Relaxed surfaces of Cu3NiO6 (Cmmm)

Miller indices refer to the conventional cell with roughly a = 7.0 Å, b = 9.5 Å, c = 3.0 Å. A slab's termination, or an adsorbate's site, needn't be the most stable one. Unless it was free, the lattice is the bulk crystal's, which may come from another functional.

A (021) slab with H2O added as an adsorbate (12 Cu, 2 H, 4 Ni and 25 O atoms, net moment 1.9 μB), relaxed in r2SCAN with the first 20 atoms held:
43
Lattice="6.5887 0 0 -2.7905 5.9686 0 0 0 22.8291" pbc="T T F"
O -0.112 1.694 5.855
O 2.216 5.352 5.855
O 3.654 1.868 6.011
Cu -2.758 5.948 6.411
Cu -1.32 2.875 6.456
Ni 2.103 2.855 6.548
Cu 0.635 5.947 6.456
O 0.338 3.977 6.923
O 1.702 0.55 6.984
O 4.02 4.194 6.984
O 3.735 0.225 8.447
O 5.176 2.49 8.447
O 2.169 2.812 8.445
Cu 2.035 0.795 8.934
Ni 0.606 3.807 8.9
Cu 3.939 3.788 8.934
Cu 5.33 0.801 9.012
O 0.358 1.354 9.538
O -0.918 4.777 9.516
O 2.723 5.07 9.538
O 2.414 1.16 10.75
O 3.98 3.347 10.846
O 0.849 3.609 10.791
Cu 4.03 1.594 11.336
Cu 0.748 1.661 11.377
Ni -0.719 4.547 11.41
Cu 2.651 4.595 11.424
O 5.629 2.001 11.943
O -2.179 5.668 11.939
O 1.293 5.834 11.922
O 1.124 2.19 13.198
O -0.615 4.283 13.338
O 2.768 4.233 13.412
Ni -2.057 5.48 13.794
Cu 1.444 5.647 13.817
Cu -0.637 2.451 13.865
Cu 2.75 2.451 13.955
O 5.904 0.641 14.293
O 2.773 0.67 14.322
O 4.365 2.644 14.845
H 4.446 3.594 15.233
O -1.967 5.029 15.573
H -1.103 5.342 15.871

A (021) slab with NH3 added as an adsorbate (12 Cu, 3 H, 1 N, 4 Ni and 24 O atoms, net moment 1.9 μB), relaxed in r2SCAN with the first 20 atoms held:
44
Lattice="6.5887 0 0 -2.7905 5.9686 0 0 0 22.8291" pbc="T T F"
O -0.112 1.694 5.855
O 2.216 5.352 5.855
O 3.654 1.868 6.011
Cu -2.758 5.948 6.411
Cu -1.32 2.875 6.456
Ni 2.103 2.855 6.548
Cu 0.635 5.947 6.456
O 0.338 3.977 6.923
O 1.702 0.55 6.984
O 4.02 4.194 6.984
O 3.735 0.225 8.447
O 5.176 2.49 8.447
O 2.169 2.812 8.445
Cu 2.035 0.795 8.934
Ni 0.606 3.807 8.9
Cu 3.939 3.788 8.934
Cu 5.33 0.801 9.012
O 0.358 1.354 9.538
O -0.918 4.777 9.516
O 2.723 5.07 9.538
O 2.406 1.147 10.76
O 3.961 3.343 10.834
O 0.855 3.608 10.8
Cu 4.028 1.597 11.327
Cu 0.744 1.663 11.383
Ni -0.714 4.553 11.413
Cu 2.642 4.593 11.415
O 5.627 2.03 11.926
O -2.2 5.657 11.936
O 1.293 5.838 11.913
O 1.123 2.11 13.246
O 2.758 4.227 13.4
O -0.609 4.308 13.355
Ni -2.091 5.477 13.785
Cu 1.441 5.64 13.809
Cu -0.658 2.461 13.866
Cu 2.793 2.453 13.945
O 5.871 0.63 14.314
O 2.854 0.702 14.395
O 4.381 2.69 14.783
H 4.626 4.139 15.713
N -1.857 5.166 15.663
H -0.929 5.506 15.896
H -2.568 5.669 16.179

A (021) slab (12 Cu, 4 Ni and 24 O atoms, net moment 3.7 μB), relaxed in r2SCAN with the first 20 atoms held:
40
Lattice="6.5887 0 0 -2.7905 5.9686 0 0 0 22.8291" pbc="T T F"
O -0.112 1.694 5.855
O 2.216 5.352 5.855
O 3.654 1.868 6.011
Cu -2.758 5.948 6.411
Cu -1.32 2.875 6.456
Ni 2.103 2.855 6.548
Cu 0.635 5.947 6.456
O 0.338 3.977 6.923
O 1.702 0.55 6.984
O 4.02 4.194 6.984
O 3.735 0.225 8.447
O 5.176 2.49 8.447
O 2.169 2.812 8.445
Cu 2.035 0.795 8.934
Ni 0.606 3.807 8.9
Cu 3.939 3.788 8.934
Cu 5.33 0.801 9.012
O 0.358 1.354 9.538
O -0.918 4.777 9.516
O 2.723 5.07 9.538
O 2.409 1.153 10.754
O 3.969 3.338 10.837
O 0.857 3.598 10.803
Cu 4.026 1.599 11.338
Cu 0.742 1.62 11.405
Ni -0.68 4.559 11.408
Cu 2.618 4.597 11.381
O -2.175 5.597 11.926
O 1.276 5.855 11.928
O 5.626 1.986 11.98
O 1.179 2.017 13.279
O -0.484 4.306 13.304
O 2.602 4.257 13.325
Ni -2.248 5.112 13.797
Cu 1.475 5.771 13.847
Cu -0.541 2.476 13.896
Cu 2.801 2.551 13.949
O 5.951 0.566 14.41
O 3.042 0.88 14.543
O 4.426 3.187 14.56

A (021) slab with S added as an adsorbate (12 Cu, 4 Ni, 24 O and 1 S atoms, net moment 3.3 μB), relaxed in r2SCAN with the first 20 atoms held:
41
Lattice="6.5887 0 0 -2.7905 5.9686 0 0 0 22.8291" pbc="T T F"
O -0.112 1.694 5.855
O 2.216 5.352 5.855
O 3.654 1.868 6.011
Cu -2.758 5.948 6.411
Cu -1.32 2.875 6.456
Ni 2.103 2.855 6.548
Cu 0.635 5.947 6.456
O 0.338 3.977 6.923
O 1.702 0.55 6.984
O 4.02 4.194 6.984
O 3.735 0.225 8.447
O 5.176 2.49 8.447
O 2.169 2.812 8.445
Cu 2.035 0.795 8.934
Ni 0.606 3.807 8.9
Cu 3.939 3.788 8.934
Cu 5.33 0.801 9.012
O 0.358 1.354 9.538
O -0.918 4.777 9.516
O 2.723 5.07 9.538
O 2.439 1.144 10.747
O 0.846 3.603 10.806
O 3.995 3.339 10.85
Cu 0.767 1.649 11.384
Cu 4.04 1.594 11.377
Ni -0.741 4.545 11.391
Cu 2.644 4.593 11.412
O -2.199 5.662 11.891
O 5.64 1.995 12.022
O 1.309 5.843 11.967
O 1.232 2.035 13.215
O -0.635 4.28 13.265
O 2.763 4.2 13.386
Ni -2.118 5.362 13.778
Cu -0.563 2.401 13.865
Cu 1.498 5.673 13.865
Cu 2.803 2.447 13.999
O 5.948 0.576 14.411
O 2.96 0.726 14.522
O 4.42 2.847 15.026
S -2.005 4.312 15.649

A (021) slab with S added as an adsorbate (12 Cu, 4 Ni, 24 O and 1 S atoms, net moment 3.4 μB), relaxed in r2SCAN with the first 20 atoms held:
41
Lattice="6.5887 0 0 -2.7905 5.9686 0 0 0 22.8291" pbc="T T F"
O -0.112 1.694 5.855
O 2.216 5.352 5.855
O 3.654 1.868 6.011
Cu -2.758 5.948 6.411
Cu -1.32 2.875 6.456
Ni 2.103 2.855 6.548
Cu 0.635 5.947 6.456
O 0.338 3.977 6.923
O 1.702 0.55 6.984
O 4.02 4.194 6.984
O 3.735 0.225 8.447
O 5.176 2.49 8.447
O 2.169 2.812 8.445
Cu 2.035 0.795 8.934
Ni 0.606 3.807 8.9
Cu 3.939 3.788 8.934
Cu 5.33 0.801 9.012
O 0.358 1.354 9.538
O -0.918 4.777 9.516
O 2.723 5.07 9.538
O 2.436 1.442 10.719
O 0.72 3.517 10.787
O 4.072 3.457 10.953
Cu 2.603 4.547 11.326
Cu 4.079 1.653 11.406
Ni -0.566 4.716 11.403
Cu 0.764 1.711 11.499
O 1.252 5.821 11.733
O -1.887 5.905 12.152
O -0.904 1.958 12.255
O 2.271 3.731 12.96
O -0.317 4.389 13.227
Ni -1.958 5.006 13.753
Cu 1.335 5.135 13.819
Cu 5.487 1.764 14.092
O 3.003 5.885 14.336
Cu 2.871 2.738 14.404
O 4.536 3.35 14.688
O 1.295 1.725 14.94
O 3.165 0.215 15.211
S 1.664 0.301 15.345

A (021) slab with S added as an adsorbate (12 Cu, 4 Ni, 24 O and 1 S atoms, net moment 3.6 μB), relaxed in r2SCAN with the first 20 atoms held:
41
Lattice="6.5887 0 0 -2.7905 5.9686 0 0 0 22.8291" pbc="T T F"
O -0.112 1.694 5.855
O 2.216 5.352 5.855
O 3.654 1.868 6.011
Cu -2.758 5.948 6.411
Cu -1.32 2.875 6.456
Ni 2.103 2.855 6.548
Cu 0.635 5.947 6.456
O 0.338 3.977 6.923
O 1.702 0.55 6.984
O 4.02 4.194 6.984
O 3.735 0.225 8.447
O 5.176 2.49 8.447
O 2.169 2.812 8.445
Cu 2.035 0.795 8.934
Ni 0.606 3.807 8.9
Cu 3.939 3.788 8.934
Cu 5.33 0.801 9.012
O 0.358 1.354 9.538
O -0.918 4.777 9.516
O 2.723 5.07 9.538
O 2.444 1.467 10.72
O 0.719 3.516 10.834
O 4.138 3.436 10.973
Cu 2.574 4.514 11.333
Ni -0.657 4.663 11.404
Cu 4.073 1.643 11.453
Cu 0.771 1.701 11.486
O 1.158 5.801 11.827
O -1.969 5.885 12.103
O 5.717 1.767 12.298
O 2.393 3.788 13.054
O -0.465 4.372 13.292
Cu 1.349 5.265 13.734
Ni -2.124 5.154 13.798
Cu -1.092 2.651 13.861
O 2.929 5.955 14.378
Cu 2.824 2.93 14.662
O 1.205 1.92 14.985
O 4.422 3.706 15.015
O 3.072 0.401 15.113
S 1.588 0.489 15.334

A (021) slab with O2H added as an adsorbate (12 Cu, 1 H, 4 Ni and 26 O atoms, net moment 2 μB), relaxed in r2SCAN with the first 20 atoms held:
43
Lattice="6.5887 0 0 -2.7905 5.9686 0 0 0 22.8291" pbc="T T F"
O -0.112 1.694 5.855
O 2.216 5.352 5.855
O 3.654 1.868 6.011
Cu -2.758 5.948 6.411
Cu -1.32 2.875 6.456
Ni 2.103 2.855 6.548
Cu 0.635 5.947 6.456
O 0.338 3.977 6.923
O 1.702 0.55 6.984
O 4.02 4.194 6.984
O 3.735 0.225 8.447
O 5.176 2.49 8.447
O 2.169 2.812 8.445
Cu 2.035 0.795 8.934
Ni 0.606 3.807 8.9
Cu 3.939 3.788 8.934
Cu 5.33 0.801 9.012
O 0.358 1.354 9.538
O -0.918 4.777 9.516
O 2.723 5.07 9.538
O 2.399 1.077 10.791
O 3.824 3.338 10.785
O 0.903 3.621 10.799
Cu 4.018 1.639 11.308
Cu 0.73 1.645 11.398
Ni -0.621 4.585 11.449
Cu 2.614 4.612 11.397
O -0.973 2.259 11.85
O 1.363 5.907 11.857
O -2.196 5.584 11.994
O 1.088 1.87 13.334
O 2.536 4.18 13.325
O -0.36 4.436 13.537
Ni -2.088 5.53 13.838
Cu -0.643 2.424 13.853
Cu 2.757 2.438 13.894
Cu 1.328 5.527 13.857
O 5.715 0.551 14.216
O 2.973 0.77 14.502
O 4.363 2.984 14.47
H -0.467 4.477 15.41
O -1.972 5.475 15.716
O -0.948 4.798 16.219

A (021) slab with O2H added as an adsorbate (12 Cu, 1 H, 4 Ni and 26 O atoms, net moment 0.8 μB), relaxed in r2SCAN with the first 20 atoms held:
43
Lattice="6.5887 0 0 -2.7905 5.9686 0 0 0 22.8291" pbc="T T F"
O -0.112 1.694 5.855
O 2.216 5.352 5.855
O 3.654 1.868 6.011
Cu -2.758 5.948 6.411
Cu -1.32 2.875 6.456
Ni 2.103 2.855 6.548
Cu 0.635 5.947 6.456
O 0.338 3.977 6.923
O 1.702 0.55 6.984
O 4.02 4.194 6.984
O 3.735 0.225 8.447
O 5.176 2.49 8.447
O 2.169 2.812 8.445
Cu 2.035 0.795 8.934
Ni 0.606 3.807 8.9
Cu 3.939 3.788 8.934
Cu 5.33 0.801 9.012
O 0.358 1.354 9.538
O -0.918 4.777 9.516
O 2.723 5.07 9.538
O 3.765 3.309 10.75
O 2.46 1.001 10.813
O 0.912 3.675 10.804
Cu 0.754 1.687 11.343
Cu 4.052 1.658 11.344
Ni -0.667 4.53 11.422
Cu 2.664 4.645 11.448
O -0.961 2.351 11.844
O -2.163 5.598 11.932
O 4.333 0.036 12.039
O 1.165 2.008 13.208
O 2.646 4.155 13.39
O -0.403 4.367 13.376
Ni 1.052 0.029 13.75
Cu -0.564 2.497 13.896
Cu 1.291 5.39 13.873
Cu 2.763 2.425 13.975
O 6.075 0.7 14.404
O 2.757 0.632 14.516
O 4.399 2.903 14.874
O 4.506 2.155 16.122
H 2.873 1.319 16.24
O 3.231 2.125 16.684

A (021) slab with O2H added as an adsorbate (12 Cu, 1 H, 4 Ni and 26 O atoms, net moment 0.9 μB), relaxed in r2SCAN with the first 20 atoms held:
43
Lattice="6.5887 0 0 -2.7905 5.9686 0 0 0 22.8291" pbc="T T F"
O -0.112 1.694 5.855
O 2.216 5.352 5.855
O 3.654 1.868 6.011
Cu -2.758 5.948 6.411
Cu -1.32 2.875 6.456
Ni 2.103 2.855 6.548
Cu 0.635 5.947 6.456
O 0.338 3.977 6.923
O 1.702 0.55 6.984
O 4.02 4.194 6.984
O 3.735 0.225 8.447
O 5.176 2.49 8.447
O 2.169 2.812 8.445
Cu 2.035 0.795 8.934
Ni 0.606 3.807 8.9
Cu 3.939 3.788 8.934
Cu 5.33 0.801 9.012
O 0.358 1.354 9.538
O -0.918 4.777 9.516
O 2.723 5.07 9.538
O 2.401 1.19 10.741
O 3.981 3.331 10.834
O 0.856 3.593 10.807
Cu 4.019 1.584 11.341
Cu 0.73 1.626 11.395
Ni -0.669 4.565 11.415
Cu 2.622 4.595 11.398
O -2.177 5.617 11.89
O 1.209 5.823 11.92
O 5.619 1.979 11.969
O 1.127 1.998 13.283
O 2.714 4.177 13.363
O -0.507 4.299 13.384
Ni -2.225 5.318 13.76
Cu -0.635 2.407 13.91
Cu 1.341 5.46 13.872
Cu 2.764 2.452 13.984
O 5.776 0.525 14.335
O 2.788 0.68 14.657
O 4.388 2.863 14.755
H 4.325 1.808 16.039
O 2.767 0.784 16.093
O 4.066 0.983 16.56

A (021) slab with O2H added as an adsorbate (12 Cu, 1 H, 4 Ni and 26 O atoms, net moment 3.3 μB), relaxed in r2SCAN with the first 20 atoms held:
43
Lattice="6.5887 0 0 -2.7905 5.9686 0 0 0 22.8291" pbc="T T F"
O -0.112 1.694 5.855
O 2.216 5.352 5.855
O 3.654 1.868 6.011
Cu -2.758 5.948 6.411
Cu -1.32 2.875 6.456
Ni 2.103 2.855 6.548
Cu 0.635 5.947 6.456
O 0.338 3.977 6.923
O 1.702 0.55 6.984
O 4.02 4.194 6.984
O 3.735 0.225 8.447
O 5.176 2.49 8.447
O 2.169 2.812 8.445
Cu 2.035 0.795 8.934
Ni 0.606 3.807 8.9
Cu 3.939 3.788 8.934
Cu 5.33 0.801 9.012
O 0.358 1.354 9.538
O -0.918 4.777 9.516
O 2.723 5.07 9.538
O 2.407 1.12 10.773
O 3.925 3.31 10.811
O 0.861 3.599 10.799
Cu 2.597 4.568 11.349
Cu 0.734 1.606 11.434
Cu 4.021 1.602 11.369
Ni -0.621 4.628 11.42
O -2.222 5.529 11.893
O 1.302 5.857 11.883
O -0.969 2.074 12.059
O 2.459 4.085 13.24
O 1.159 1.804 13.353
O -0.399 4.497 13.372
Ni 4.224 4.96 13.719
Cu -0.596 2.325 13.915
Cu 2.747 2.443 13.948
Cu 1.282 5.48 13.868
O 5.794 0.289 14.358
O 4.361 3.16 14.43
O 3.071 0.837 14.835
H 2.176 0.468 14.867
O 0.114 2.769 15.917
O 0.509 1.845 16.601
